Relaxed structures from a DFT study of the reaction As (adatom) + Ge (top layer) → As (top layer) + Ge (adatom) (incorporation of an adatom) on clean Si(001)-2×1, with its top layer of Ge

They can include metastable forms and reference structures, such as a clean host or a free molecule. Learned potentials proposed many of the starting structures, and made any amorphous part.

A slab (AsGe16H32Si96, net moment 1 μB), relaxed in r2SCAN+rVV10 with the first 64 atoms held:
145
Lattice="15.3748 0 0 0 15.3748 0 0 0 22.5" pbc="T T F"
H 1.922 0.789 6
H 5.766 0.789 6
H 9.609 0.789 6
H 13.453 0.789 6
H 1.922 3.055 6
H 5.766 3.055 6
H 9.609 3.055 6
H 13.453 3.055 6
H 1.922 4.633 6
H 5.766 4.633 6
H 9.609 4.633 6
H 13.453 4.633 6
H 1.922 6.899 6
H 5.766 6.899 6
H 9.609 6.899 6
H 13.453 6.899 6
H 1.922 8.476 6
H 5.766 8.476 6
H 9.609 8.476 6
H 13.453 8.476 6
H 1.922 10.742 6
H 5.766 10.742 6
H 9.609 10.742 6
H 13.453 10.742 6
H 1.922 12.32 6
H 5.766 12.32 6
H 9.609 12.32 6
H 13.453 12.32 6
H 1.922 14.586 6
H 5.766 14.586 6
H 9.609 14.586 6
H 13.453 14.586 6
Si 1.922 1.922 6.968
Si 5.766 1.922 6.968
Si 9.609 1.922 6.968
Si 13.453 1.922 6.968
Si 1.922 5.766 6.968
Si 5.766 5.766 6.968
Si 9.609 5.766 6.968
Si 13.453 5.766 6.968
Si 1.922 9.609 6.968
Si 5.766 9.609 6.968
Si 9.609 9.609 6.968
Si 13.453 9.609 6.968
Si 1.922 13.453 6.968
Si 5.766 13.453 6.968
Si 9.609 13.453 6.968
Si 13.453 13.453 6.968
Si 0 1.922 8.327
Si 3.844 1.922 8.327
Si 7.687 1.922 8.327
Si 11.531 1.922 8.327
Si 0 5.766 8.327
Si 3.844 5.766 8.327
Si 7.687 5.766 8.327
Si 11.531 5.766 8.327
Si 0 9.609 8.327
Si 3.844 9.609 8.327
Si 7.687 9.609 8.327
Si 11.531 9.609 8.327
Si 0 13.453 8.327
Si 3.844 13.453 8.327
Si 7.687 13.453 8.327
Si 11.531 13.453 8.327
Si 3.87 0.004 9.695
Si 7.644 0.002 9.693
Si 11.537 0.002 9.692
Si 15.328 -0.001 9.682
Si 3.876 3.834 9.665
Si 7.68 3.843 9.678
Si 11.581 3.844 9.686
Si 15.362 3.841 9.677
Si 3.84 7.698 9.667
Si 7.657 7.686 9.686
Si 11.547 7.687 9.687
Si 15.324 7.69 9.681
Si 3.897 11.53 9.688
Si 7.674 11.53 9.686
Si 11.569 11.526 9.695
Si 15.359 11.532 9.682
Si 1.903 0.002 10.964
Si 9.583 0.011 10.994
Si 1.942 3.841 10.961
Si 9.631 3.833 10.975
Si 1.897 7.69 10.964
Si 9.601 7.67 10.994
Si 1.943 11.534 10.962
Si 9.615 11.519 10.989
Si 5.759 0.016 11.143
Si 5.769 3.811 11.069
Si 13.486 3.835 11.109
Si 5.73 7.717 11.068
Si 13.435 7.69 11.117
Si 5.797 11.539 11.128
Si 13.477 11.533 11.119
Si 13.433 15.371 11.113
Si 1.926 1.924 12.303
Si 9.591 1.935 12.338
Si 9.727 5.741 12.323
Si 1.936 5.764 12.293
Si 1.919 9.613 12.299
Si 9.621 9.586 12.333
Si 9.61 13.45 12.317
Si 1.924 13.455 12.3
Si 5.678 5.766 12.369
Si 5.79 1.948 12.549
Si 13.459 1.913 12.504
Si 13.489 5.758 12.493
Si 5.749 9.603 12.517
Si 13.454 9.616 12.514
Si 5.774 13.46 12.531
Si 13.452 13.454 12.515
Si 7.69 5.791 13.532
Si 0.074 1.788 13.792
Si 3.777 2.064 13.794
Si 11.474 2.054 13.783
Si 3.786 5.64 13.783
Si 11.538 5.621 13.801
Si 0.094 5.886 13.779
Si 0.073 9.476 13.793
Si 7.739 9.558 13.823
Si 3.762 9.75 13.795
Si 11.462 9.722 13.793
Si 3.771 13.333 13.794
Si 11.461 13.336 13.803
Si 0.075 13.578 13.79
Si 7.766 13.616 13.818
Si 7.786 1.906 13.864
Ge 2.913 0.012 14.603
Ge 10.6 0.017 14.606
Ge 0.945 3.835 14.601
Ge 2.921 7.689 14.594
Ge 0.933 11.527 14.603
Ge 8.678 11.591 14.661
Ge 8.687 3.918 14.919
Ge 11.057 7.666 14.934
Ge 8.586 7.605 14.973
Ge 8.226 0.047 15.421
Ge 11.156 3.841 15.422
Ge 3.336 3.855 15.407
Ge 0.537 7.675 15.4
Ge 3.317 11.541 15.411
Ge 11.063 11.529 15.407
Ge 0.53 15.372 15.403
As 7.298 5.725 15.886

A slab (AsGe16H32Si96, net moment 1 μB), relaxed in r2SCAN+rVV10 with the first 64 atoms held:
145
Lattice="15.3748 0 0 0 15.3748 0 0 0 22.5" pbc="T T F"
H 1.922 0.789 6
H 5.766 0.789 6
H 9.609 0.789 6
H 13.453 0.789 6
H 1.922 3.055 6
H 5.766 3.055 6
H 9.609 3.055 6
H 13.453 3.055 6
H 1.922 4.633 6
H 5.766 4.633 6
H 9.609 4.633 6
H 13.453 4.633 6
H 1.922 6.899 6
H 5.766 6.899 6
H 9.609 6.899 6
H 13.453 6.899 6
H 1.922 8.476 6
H 5.766 8.476 6
H 9.609 8.476 6
H 13.453 8.476 6
H 1.922 10.742 6
H 5.766 10.742 6
H 9.609 10.742 6
H 13.453 10.742 6
H 1.922 12.32 6
H 5.766 12.32 6
H 9.609 12.32 6
H 13.453 12.32 6
H 1.922 14.586 6
H 5.766 14.586 6
H 9.609 14.586 6
H 13.453 14.586 6
Si 1.922 1.922 6.968
Si 5.766 1.922 6.968
Si 9.609 1.922 6.968
Si 13.453 1.922 6.968
Si 1.922 5.766 6.968
Si 5.766 5.766 6.968
Si 9.609 5.766 6.968
Si 13.453 5.766 6.968
Si 1.922 9.609 6.968
Si 5.766 9.609 6.968
Si 9.609 9.609 6.968
Si 13.453 9.609 6.968
Si 1.922 13.453 6.968
Si 5.766 13.453 6.968
Si 9.609 13.453 6.968
Si 13.453 13.453 6.968
Si 0 1.922 8.327
Si 3.844 1.922 8.327
Si 7.687 1.922 8.327
Si 11.531 1.922 8.327
Si 0 5.766 8.327
Si 3.844 5.766 8.327
Si 7.687 5.766 8.327
Si 11.531 5.766 8.327
Si 0 9.609 8.327
Si 3.844 9.609 8.327
Si 7.687 9.609 8.327
Si 11.531 9.609 8.327
Si 0 13.453 8.327
Si 3.844 13.453 8.327
Si 7.687 13.453 8.327
Si 11.531 13.453 8.327
Si 3.857 0 9.685
Si 7.634 -0.001 9.688
Si 11.547 0.001 9.682
Si 3.887 3.845 9.693
Si 7.661 3.848 9.695
Si 11.578 3.843 9.682
Si 15.369 3.845 9.692
Si 3.851 7.687 9.678
Si 7.655 7.677 9.665
Si 11.544 7.685 9.677
Si 15.326 7.688 9.687
Si 3.872 11.53 9.687
Si 7.69 11.541 9.667
Si 11.582 11.533 9.681
Si 15.358 11.531 9.687
Si 15.337 15.37 9.696
Si 9.588 0.003 10.962
Si 9.628 3.846 10.964
Si 1.948 3.856 10.994
Si 1.902 7.678 10.974
Si 9.589 7.684 10.96
Si 1.928 11.513 10.996
Si 9.634 11.534 10.963
Si 1.917 15.361 10.99
Si 5.734 0.008 11.127
Si 13.429 0.001 11.119
Si 13.473 3.84 11.113
Si 5.772 3.86 11.142
Si 5.762 7.655 11.068
Si 13.42 7.68 11.109
Si 13.47 11.534 11.118
Si 5.8 11.561 11.068
Si 1.919 1.918 12.315
Si 9.607 1.923 12.299
Si 1.94 5.781 12.338
Si 9.605 5.767 12.303
Si 1.801 9.585 12.324
Si 9.595 9.608 12.293
Si 1.91 13.43 12.335
Si 9.611 13.457 12.299
Si 5.852 9.609 12.37
Si 5.758 1.929 12.53
Si 13.453 1.922 12.515
Si 5.741 5.792 12.548
Si 13.447 5.758 12.503
Si 13.417 9.601 12.494
Si 5.781 13.448 12.516
Si 13.452 13.46 12.514
Si 3.841 9.635 13.53
Si 0.07 1.803 13.803
Si 7.761 1.8 13.794
Si 11.456 2.05 13.79
Si 3.765 2.085 13.816
Si 11.458 5.635 13.791
Si 0.057 5.898 13.783
Si 7.754 5.906 13.793
Si 7.745 9.481 13.783
Si 15.367 9.468 13.803
Si 11.437 9.732 13.779
Si 11.458 13.321 13.792
Si 3.793 13.399 13.825
Si 0.069 13.557 13.794
Si 7.768 13.59 13.794
Si 3.746 5.752 13.864
Ge 0.931 3.86 14.602
Ge 8.619 3.854 14.602
Ge 10.586 7.682 14.601
Ge 8.61 11.53 14.594
Ge 10.598 15.373 14.602
Ge 2.85 0.059 14.656
Ge 2.845 7.764 14.918
Ge 2.939 11.448 14.971
Ge 0.467 11.507 14.95
Ge 8.215 0.008 15.409
Ge 11.001 3.844 15.402
Ge 3.304 3.89 15.418
Ge 0.376 7.685 15.421
Ge 8.195 7.697 15.407
Ge 10.994 11.522 15.4
Ge 0.466 15.369 15.405
As 4.235 9.573 15.884

A slab (AsGe16H32Si96, net moment 1 μB), relaxed in r2SCAN+rVV10 with the first 64 atoms held:
145
Lattice="15.3748 0 0 0 15.3748 0 0 0 22.5" pbc="T T F"
H 1.922 0.789 6
H 5.766 0.789 6
H 9.609 0.789 6
H 13.453 0.789 6
H 1.922 3.055 6
H 5.766 3.055 6
H 9.609 3.055 6
H 13.453 3.055 6
H 1.922 4.633 6
H 5.766 4.633 6
H 9.609 4.633 6
H 13.453 4.633 6
H 1.922 6.899 6
H 5.766 6.899 6
H 9.609 6.899 6
H 13.453 6.899 6
H 1.922 8.476 6
H 5.766 8.476 6
H 9.609 8.476 6
H 13.453 8.476 6
H 1.922 10.742 6
H 5.766 10.742 6
H 9.609 10.742 6
H 13.453 10.742 6
H 1.922 12.32 6
H 5.766 12.32 6
H 9.609 12.32 6
H 13.453 12.32 6
H 1.922 14.586 6
H 5.766 14.586 6
H 9.609 14.586 6
H 13.453 14.586 6
Si 1.922 1.922 6.968
Si 5.766 1.922 6.968
Si 9.609 1.922 6.968
Si 13.453 1.922 6.968
Si 1.922 5.766 6.968
Si 5.766 5.766 6.968
Si 9.609 5.766 6.968
Si 13.453 5.766 6.968
Si 1.922 9.609 6.968
Si 5.766 9.609 6.968
Si 9.609 9.609 6.968
Si 13.453 9.609 6.968
Si 1.922 13.453 6.968
Si 5.766 13.453 6.968
Si 9.609 13.453 6.968
Si 13.453 13.453 6.968
Si 0 1.922 8.327
Si 3.844 1.922 8.327
Si 7.687 1.922 8.327
Si 11.531 1.922 8.327
Si 0 5.766 8.327
Si 3.844 5.766 8.327
Si 7.687 5.766 8.327
Si 11.531 5.766 8.327
Si 0 9.609 8.327
Si 3.844 9.609 8.327
Si 7.687 9.609 8.327
Si 11.531 9.609 8.327
Si 0 13.453 8.327
Si 3.844 13.453 8.327
Si 7.687 13.453 8.327
Si 11.531 13.453 8.327
Si 3.892 0 9.683
Si 7.673 0 9.685
Si 11.578 0 9.688
Si 15.357 0 9.687
Si 3.86 3.844 9.684
Si 7.635 3.841 9.679
Si 11.55 3.839 9.673
Si 15.329 3.843 9.682
Si 3.899 7.687 9.689
Si 7.675 7.687 9.689
Si 11.566 7.687 9.692
Si 15.359 7.687 9.688
Si 3.86 11.531 9.684
Si 7.635 11.533 9.68
Si 11.549 11.535 9.674
Si 15.329 11.532 9.682
Si 9.594 3.835 10.94
Si 9.593 11.539 10.942
Si 1.943 0 10.964
Si 9.629 0 10.973
Si 1.902 3.844 10.965
Si 1.946 7.687 10.966
Si 9.622 7.687 10.989
Si 1.902 11.531 10.964
Si 5.788 0 11.117
Si 13.472 0 11.126
Si 5.744 3.846 11.12
Si 13.431 3.836 11.11
Si 5.794 7.688 11.132
Si 13.466 7.688 11.12
Si 5.743 11.53 11.12
Si 13.431 11.54 11.109
Si 1.918 1.922 12.3
Si 9.597 1.93 12.298
Si 9.576 5.738 12.289
Si 1.926 5.765 12.303
Si 1.926 9.61 12.303
Si 9.575 9.635 12.291
Si 9.598 13.445 12.298
Si 1.919 13.453 12.3
Si 5.761 1.922 12.511
Si 13.447 1.925 12.521
Si 5.78 5.759 12.529
Si 13.472 5.756 12.505
Si 5.78 9.617 12.527
Si 13.472 9.62 12.504
Si 13.447 13.45 12.522
Si 5.761 13.454 12.512
Si 11.451 5.749 13.744
Si 11.454 9.627 13.745
Si 3.767 1.795 13.791
Si 11.444 1.789 13.793
Si 0.071 2.051 13.794
Si 7.75 2.054 13.796
Si 0.08 5.632 13.799
Si 7.786 5.622 13.797
Si 3.777 5.897 13.796
Si 3.777 9.482 13.794
Si 0.08 9.739 13.798
Si 7.783 9.751 13.798
Si 0.071 13.321 13.795
Si 7.75 13.319 13.796
Si 3.767 13.583 13.792
Si 11.444 13.586 13.794
Ge 0.932 -0.001 14.602
Ge 8.616 -0.001 14.589
Ge 2.911 3.847 14.604
Ge 0.937 7.686 14.607
Ge 2.911 11.531 14.604
Ge 10.52 3.782 14.669
Ge 10.521 11.593 14.669
Ge 8.3 7.687 14.877
Ge 10.844 7.688 14.95
Ge 3.315 0.002 15.405
Ge 10.995 0.001 15.4
Ge 0.528 3.839 15.412
Ge 8.131 3.838 15.442
Ge 3.321 7.689 15.41
Ge 0.529 11.532 15.411
Ge 8.131 11.536 15.442
As 9.516 7.712 16.972

A slab (AsGe16H32Si96, net moment 1 μB), relaxed in r2SCAN+rVV10 with the first 64 atoms held:
145
Lattice="15.3748 0 0 0 15.3748 0 0 0 22.5" pbc="T T F"
H 1.922 0.789 6
H 5.766 0.789 6
H 9.609 0.789 6
H 13.453 0.789 6
H 1.922 3.055 6
H 5.766 3.055 6
H 9.609 3.055 6
H 13.453 3.055 6
H 1.922 4.633 6
H 5.766 4.633 6
H 9.609 4.633 6
H 13.453 4.633 6
H 1.922 6.899 6
H 5.766 6.899 6
H 9.609 6.899 6
H 13.453 6.899 6
H 1.922 8.476 6
H 5.766 8.476 6
H 9.609 8.476 6
H 13.453 8.476 6
H 1.922 10.742 6
H 5.766 10.742 6
H 9.609 10.742 6
H 13.453 10.742 6
H 1.922 12.32 6
H 5.766 12.32 6
H 9.609 12.32 6
H 13.453 12.32 6
H 1.922 14.586 6
H 5.766 14.586 6
H 9.609 14.586 6
H 13.453 14.586 6
Si 1.922 1.922 6.968
Si 5.766 1.922 6.968
Si 9.609 1.922 6.968
Si 13.453 1.922 6.968
Si 1.922 5.766 6.968
Si 5.766 5.766 6.968
Si 9.609 5.766 6.968
Si 13.453 5.766 6.968
Si 1.922 9.609 6.968
Si 5.766 9.609 6.968
Si 9.609 9.609 6.968
Si 13.453 9.609 6.968
Si 1.922 13.453 6.968
Si 5.766 13.453 6.968
Si 9.609 13.453 6.968
Si 13.453 13.453 6.968
Si 0 1.922 8.327
Si 3.844 1.922 8.327
Si 7.687 1.922 8.327
Si 11.531 1.922 8.327
Si 0 5.766 8.327
Si 3.844 5.766 8.327
Si 7.687 5.766 8.327
Si 11.531 5.766 8.327
Si 0 9.609 8.327
Si 3.844 9.609 8.327
Si 7.687 9.609 8.327
Si 11.531 9.609 8.327
Si 0 13.453 8.327
Si 3.844 13.453 8.327
Si 7.687 13.453 8.327
Si 11.531 13.453 8.327
Si 3.865 0 9.684
Si 11.54 0.001 9.681
Si 15.335 0.002 9.68
Si 3.895 3.843 9.687
Si 7.674 3.843 9.686
Si 11.568 3.843 9.694
Si 15.354 3.844 9.691
Si 3.865 7.687 9.684
Si 7.658 7.693 9.699
Si 11.541 7.686 9.681
Si 15.335 7.685 9.68
Si 3.886 11.531 9.679
Si 7.653 11.531 9.669
Si 11.574 11.531 9.672
Si 15.363 11.531 9.677
Si 7.657 15.369 9.699
Si 9.615 11.529 10.931
Si 1.906 0.004 10.963
Si 1.943 3.843 10.966
Si 9.621 3.844 10.989
Si 1.907 7.683 10.964
Si 9.611 7.704 11.003
Si 1.938 11.531 10.965
Si 9.61 15.358 11.003
Si 5.749 0.005 11.122
Si 13.431 0.026 11.098
Si 5.79 3.843 11.124
Si 13.466 3.844 11.129
Si 5.749 7.681 11.122
Si 13.431 7.661 11.099
Si 5.774 11.53 11.113
Si 13.469 11.531 11.096
Si 1.921 1.922 12.304
Si 9.612 1.916 12.325
Si 1.922 5.765 12.303
Si 9.613 5.772 12.325
Si 1.918 9.607 12.295
Si 9.587 9.66 12.304
Si 9.586 13.4 12.301
Si 1.918 13.456 12.294
Si 5.772 1.923 12.526
Si 13.443 1.923 12.528
Si 5.774 5.763 12.525
Si 13.442 5.764 12.529
Si 5.753 9.609 12.508
Si 13.476 9.595 12.462
Si 5.752 13.453 12.507
Si 13.476 13.467 12.461
Si 0.07 1.791 13.792
Si 7.764 1.784 13.812
Si 11.447 2.043 13.811
Si 3.77 2.053 13.795
Si 3.771 5.638 13.793
Si 11.446 5.655 13.81
Si 0.071 5.892 13.79
Si 7.766 5.907 13.812
Si 0.067 9.468 13.784
Si 7.767 9.542 13.761
Si 3.76 9.741 13.793
Si 11.474 9.657 13.752
Si 3.759 13.325 13.793
Si 11.472 13.405 13.75
Si 7.767 13.516 13.759
Si 0.067 13.59 13.784
Ge 2.905 0.004 14.607
Ge 0.931 3.842 14.603
Ge 8.628 3.846 14.62
Ge 2.907 7.687 14.607
Ge 0.908 11.528 14.603
Ge 10.579 0.02 14.702
Ge 10.591 7.676 14.725
As 7.828 11.53 15.152
Ge 10.229 11.529 15.251
Ge 12.543 11.535 15.305
Ge 0.517 0 15.408
Ge 3.311 3.846 15.406
Ge 11.004 3.848 15.406
Ge 0.52 7.682 15.407
Ge 8.164 7.75 15.403
Ge 3.301 11.533 15.411
Ge 8.164 15.312 15.397

A slab (AsGe16H32Si96, net moment 1 μB), relaxed in r2SCAN+rVV10 with the first 64 atoms held:
145
Lattice="15.3748 0 0 0 15.3748 0 0 0 22.5" pbc="T T F"
H 1.922 0.789 6
H 5.766 0.789 6
H 9.609 0.789 6
H 13.453 0.789 6
H 1.922 3.055 6
H 5.766 3.055 6
H 9.609 3.055 6
H 13.453 3.055 6
H 1.922 4.633 6
H 5.766 4.633 6
H 9.609 4.633 6
H 13.453 4.633 6
H 1.922 6.899 6
H 5.766 6.899 6
H 9.609 6.899 6
H 13.453 6.899 6
H 1.922 8.476 6
H 5.766 8.476 6
H 9.609 8.476 6
H 13.453 8.476 6
H 1.922 10.742 6
H 5.766 10.742 6
H 9.609 10.742 6
H 13.453 10.742 6
H 1.922 12.32 6
H 5.766 12.32 6
H 9.609 12.32 6
H 13.453 12.32 6
H 1.922 14.586 6
H 5.766 14.586 6
H 9.609 14.586 6
H 13.453 14.586 6
Si 1.922 1.922 6.968
Si 5.766 1.922 6.968
Si 9.609 1.922 6.968
Si 13.453 1.922 6.968
Si 1.922 5.766 6.968
Si 5.766 5.766 6.968
Si 9.609 5.766 6.968
Si 13.453 5.766 6.968
Si 1.922 9.609 6.968
Si 5.766 9.609 6.968
Si 9.609 9.609 6.968
Si 13.453 9.609 6.968
Si 1.922 13.453 6.968
Si 5.766 13.453 6.968
Si 9.609 13.453 6.968
Si 13.453 13.453 6.968
Si 0 1.922 8.327
Si 3.844 1.922 8.327
Si 7.687 1.922 8.327
Si 11.531 1.922 8.327
Si 0 5.766 8.327
Si 3.844 5.766 8.327
Si 7.687 5.766 8.327
Si 11.531 5.766 8.327
Si 0 9.609 8.327
Si 3.844 9.609 8.327
Si 7.687 9.609 8.327
Si 11.531 9.609 8.327
Si 0 13.453 8.327
Si 3.844 13.453 8.327
Si 7.687 13.453 8.327
Si 11.531 13.453 8.327
Si 3.854 0 9.686
Si 7.637 0 9.686
Si 11.545 0.001 9.689
Si 15.324 0 9.685
Si 3.878 3.842 9.682
Si 7.693 3.835 9.666
Si 11.599 3.841 9.684
Si 0 3.852 9.705
Si 3.854 7.688 9.681
Si 7.644 7.688 9.679
Si 11.551 7.692 9.685
Si 15.325 7.688 9.69
Si 3.86 11.534 9.674
Si 7.682 11.538 9.662
Si 11.572 11.524 9.695
Si 15.35 11.527 9.695
Si 1.897 0.003 10.968
Si 9.647 3.825 10.952
Si 1.952 3.88 11.017
Si 1.9 7.689 10.973
Si 9.592 7.687 10.965
Si 1.924 11.514 10.992
Si 9.612 11.508 10.976
Si 5.783 11.572 11.039
Si 9.584 15.366 10.971
Si 13.431 0.002 11.127
Si 5.801 3.802 11.06
Si 13.484 3.859 11.142
Si 5.749 7.686 11.097
Si 13.429 7.694 11.131
Si 13.463 11.523 11.142
Si 5.74 15.371 11.119
Si 1.93 1.925 12.309
Si 9.622 1.915 12.312
Si 9.676 5.754 12.258
Si 1.921 9.581 12.335
Si 9.584 9.582 12.33
Si 9.606 13.437 12.3
Si 1.915 13.454 12.307
Si 5.762 5.707 12.42
Si 1.999 5.821 12.369
Si 5.704 9.674 12.399
Si 5.769 1.918 12.509
Si 13.469 1.926 12.526
Si 13.457 5.791 12.547
Si 5.757 13.444 12.499
Si 13.452 13.454 12.526
Si 13.412 9.599 12.555
Si 7.768 5.671 13.629
Si 3.78 9.751 13.74
Si 7.756 1.73 13.799
Si 0.089 1.806 13.812
Si 11.474 2.043 13.807
Si 3.782 2.064 13.797
Si 3.868 5.666 13.789
Si 11.434 5.689 13.817
Si 0.103 5.918 13.827
Si 0.057 9.493 13.833
Si 7.603 9.566 13.765
Si 11.384 9.692 13.845
Si 3.771 13.326 13.789
Si 11.449 13.322 13.794
Si 7.752 13.541 13.776
Si 0.073 13.586 13.807
Ge 2.926 0.009 14.601
Ge 8.698 3.727 14.618
Ge 0.991 3.856 14.598
Ge 0.968 11.545 14.608
Ge 8.633 11.519 14.631
Ge 10.593 15.372 14.602
Ge 8.246 7.538 14.995
Ge 4.086 7.728 14.993
Ge 10.817 7.676 15.055
Ge 0.953 7.716 15.276
Ge 0.546 0.007 15.414
Ge 3.368 3.874 15.39
Ge 11.065 3.85 15.408
Ge 3.354 11.519 15.391
Ge 11.016 11.529 15.426
Ge 8.207 15.32 15.401
As 6.214 8.599 15.885

A slab (AsGe16H32Si96, net moment 1 μB), relaxed in r2SCAN+rVV10 with the first 64 atoms held:
145
Lattice="15.3748 0 0 0 15.3748 0 0 0 22.5" pbc="T T F"
H 1.922 0.789 6
H 5.766 0.789 6
H 9.609 0.789 6
H 13.453 0.789 6
H 1.922 3.055 6
H 5.766 3.055 6
H 9.609 3.055 6
H 13.453 3.055 6
H 1.922 4.633 6
H 5.766 4.633 6
H 9.609 4.633 6
H 13.453 4.633 6
H 1.922 6.899 6
H 5.766 6.899 6
H 9.609 6.899 6
H 13.453 6.899 6
H 1.922 8.476 6
H 5.766 8.476 6
H 9.609 8.476 6
H 13.453 8.476 6
H 1.922 10.742 6
H 5.766 10.742 6
H 9.609 10.742 6
H 13.453 10.742 6
H 1.922 12.32 6
H 5.766 12.32 6
H 9.609 12.32 6
H 13.453 12.32 6
H 1.922 14.586 6
H 5.766 14.586 6
H 9.609 14.586 6
H 13.453 14.586 6
Si 1.922 1.922 6.968
Si 5.766 1.922 6.968
Si 9.609 1.922 6.968
Si 13.453 1.922 6.968
Si 1.922 5.766 6.968
Si 5.766 5.766 6.968
Si 9.609 5.766 6.968
Si 13.453 5.766 6.968
Si 1.922 9.609 6.968
Si 5.766 9.609 6.968
Si 9.609 9.609 6.968
Si 13.453 9.609 6.968
Si 1.922 13.453 6.968
Si 5.766 13.453 6.968
Si 9.609 13.453 6.968
Si 13.453 13.453 6.968
Si 0 1.922 8.327
Si 3.844 1.922 8.327
Si 7.687 1.922 8.327
Si 11.531 1.922 8.327
Si 0 5.766 8.327
Si 3.844 5.766 8.327
Si 7.687 5.766 8.327
Si 11.531 5.766 8.327
Si 0 9.609 8.327
Si 3.844 9.609 8.327
Si 7.687 9.609 8.327
Si 11.531 9.609 8.327
Si 0 13.453 8.327
Si 3.844 13.453 8.327
Si 7.687 13.453 8.327
Si 11.531 13.453 8.327
Si 3.838 0.009 9.666
Si 7.654 0.003 9.681
Si 15.308 0.002 9.685
Si 3.895 3.843 9.686
Si 7.677 3.844 9.686
Si 11.582 3.843 9.685
Si 15.361 3.842 9.69
Si 3.848 7.681 9.662
Si 7.671 7.685 9.674
Si 11.555 7.691 9.695
Si 15.333 7.694 9.695
Si 3.886 11.53 9.679
Si 7.677 11.531 9.68
Si 11.58 11.531 9.691
Si 15.353 11.526 9.685
Si 11.533 15.367 9.704
Si 1.885 0.016 10.954
Si 9.635 3.841 10.969
Si 1.948 3.852 10.972
Si 5.748 7.645 11.039
Si 1.917 7.708 10.974
Si 9.606 7.705 10.991
Si 1.936 11.532 10.964
Si 9.63 11.529 10.973
Si 9.581 15.341 11.013
Si 5.732 0.043 11.058
Si 5.791 3.847 11.119
Si 13.475 3.842 11.127
Si 13.441 7.697 11.144
Si 5.782 11.533 11.097
Si 13.475 11.525 11.134
Si 13.422 15.358 11.144
Si 1.909 1.927 12.312
Si 9.602 1.918 12.308
Si 1.924 5.781 12.3
Si 9.614 5.765 12.307
Si 1.937 9.634 12.324
Si 9.608 9.636 12.334
Si 1.856 13.462 12.261
Si 5.824 9.543 12.399
Si 9.536 13.401 12.364
Si 5.769 13.513 12.417
Si 5.762 1.926 12.509
Si 13.437 1.917 12.527
Si 5.773 5.774 12.499
Si 13.453 5.764 12.527
Si 13.491 9.621 12.56
Si 13.45 13.426 12.552
Si 3.766 13.542 13.631
Si 7.749 9.463 13.74
Si 3.914 9.649 13.749
Si 0.057 1.797 13.808
Si 7.75 1.782 13.795
Si 11.442 2.037 13.811
Si 3.776 2.11 13.798
Si 11.457 5.632 13.807
Si 3.779 5.675 13.777
Si 0.081 5.895 13.795
Si 7.759 5.893 13.789
Si 0.145 9.529 13.85
Si 11.468 9.727 13.837
Si 11.425 13.298 13.828
Si 0.101 13.522 13.823
Si 7.667 13.56 13.783
Ge 2.834 0.113 14.617
Ge 0.938 3.844 14.601
Ge 8.605 3.836 14.601
Ge 2.896 7.697 14.63
Ge 10.563 7.673 14.609
Ge 10.541 15.362 14.599
Ge 7.461 11.499 14.986
Ge 3.309 11.669 14.997
Ge 0.727 11.539 15.067
Ge 10.575 11.504 15.289
Ge 10.985 3.836 15.413
Ge 3.323 3.896 15.399
Ge 0.514 7.688 15.427
Ge 8.175 7.698 15.393
Ge 8.163 15.349 15.39
Ge 0.469 15.365 15.409
As 5.353 10.623 15.889
